Relaxed crystal structures

Mn6NiPdN2 (P4/mmm), relaxed in r2SCAN:
{"group": "P4/mmm", "cell": {"a": 3.95, "c": 7.777}, "sites": [["Mn", "1a", 0, 0, 0], ["Mn", "1b", 0, 0, 0.5], ["Mn", "4i", 0, 0.5, 0.2405], ["Ni", "1c", 0.5, 0.5, 0], ["Pd", "1d", 0.5, 0.5, 0.5], ["N", "2g", 0, 0, 0.2488]]}
